Relaxed structures: Im-3m Na(110) on Fm-3m Ni(111)

3 cells of Na(110) on 7 of Ni(111), with [001] along [1-21]; the film is strained by +1.6% and −3.3% in the plane and +0.4% along its normal. The learned potential PET-MAD placed the film on the substrate, for up to three pairs of terminations. DFT then relaxed up to 6 Å on each side of the interface, with the rest of the substrate held and the rest of the film rigid, and the same atoms of each slab alone.

The interface (Na12Ni42), relaxed in r2SCAN+rVV10:
54
Lattice="0 4.2486 0 -8.5853 -2.1243 0 0 0 34.56" pbc="T T F"
Ni -7.359 -1.416 6.564
Ni -6.132 0.708 6.564
Ni -3.679 0.708 6.564
Ni -1.226 0.708 6.564
Ni -4.906 2.832 6.564
Ni -2.453 2.832 6.564
Ni 0 2.832 6.564
Ni -6.132 -0.708 8.567
Ni -3.679 -0.708 8.567
Ni -7.359 1.416 8.567
Ni -4.906 1.416 8.567
Ni -2.453 1.416 8.567
Ni 0 1.416 8.567
Ni -1.226 3.541 8.567
Ni -7.359 0 10.569
Ni -4.906 0 10.569
Ni -2.453 0 10.569
Ni 0 0 10.569
Ni -6.132 2.124 10.569
Ni -3.679 2.124 10.569
Ni -1.226 2.124 10.569
Ni -7.359 -1.42 12.572
Ni -6.133 0.706 12.573
Ni -3.68 0.705 12.572
Ni -1.227 0.706 12.571
Ni -4.906 2.831 12.571
Ni -2.454 2.83 12.572
Ni 0 2.831 12.573
Ni -8.58 -0.712 14.576
Ni -6.125 -0.713 14.576
Ni -3.676 -0.715 14.58
Ni -7.353 1.41 14.587
Ni -4.899 1.418 14.576
Ni -2.444 1.409 14.58
Ni -1.22 3.542 14.576
Ni -7.358 -0.022 16.559
Ni -4.915 0.013 16.554
Ni -2.462 -0.015 16.569
Ni -0.008 0.003 16.576
Ni -6.124 2.127 16.577
Ni -3.67 2.11 16.57
Ni -1.218 2.137 16.554
Na -7.363 1.156 19.045
Na -4.5 -1.071 19.05
Na -1.641 1.054 19.05
Na -7.41 -1.016 22.121
Na -4.548 1.09 22.124
Na -1.687 3.214 22.123
Na -4.559 -1.022 25.096
Na -7.42 1.103 25.096
Na -1.697 1.103 25.096
Na -7.42 -1.018 28.062
Na -4.559 1.107 28.062
Na -1.697 3.231 28.062

The strained slab of Im-3m Na(110) alone (Na12), relaxed in r2SCAN+rVV10:
12
Lattice="0 4.2486 0 -8.5853 -2.1243 0 0 0 22.4" pbc="T T F"
Na -4.536 -1.009 6.546
Na -7.395 1.115 6.549
Na -1.672 1.115 6.552
Na -7.418 -1.012 9.661
Na -4.557 1.113 9.66
Na -1.695 3.236 9.665
Na -4.56 -1.014 12.64
Na -7.422 1.111 12.64
Na -1.698 1.111 12.64
Na -7.421 -1.01 15.606
Na -4.56 1.115 15.606
Na -1.698 3.239 15.606
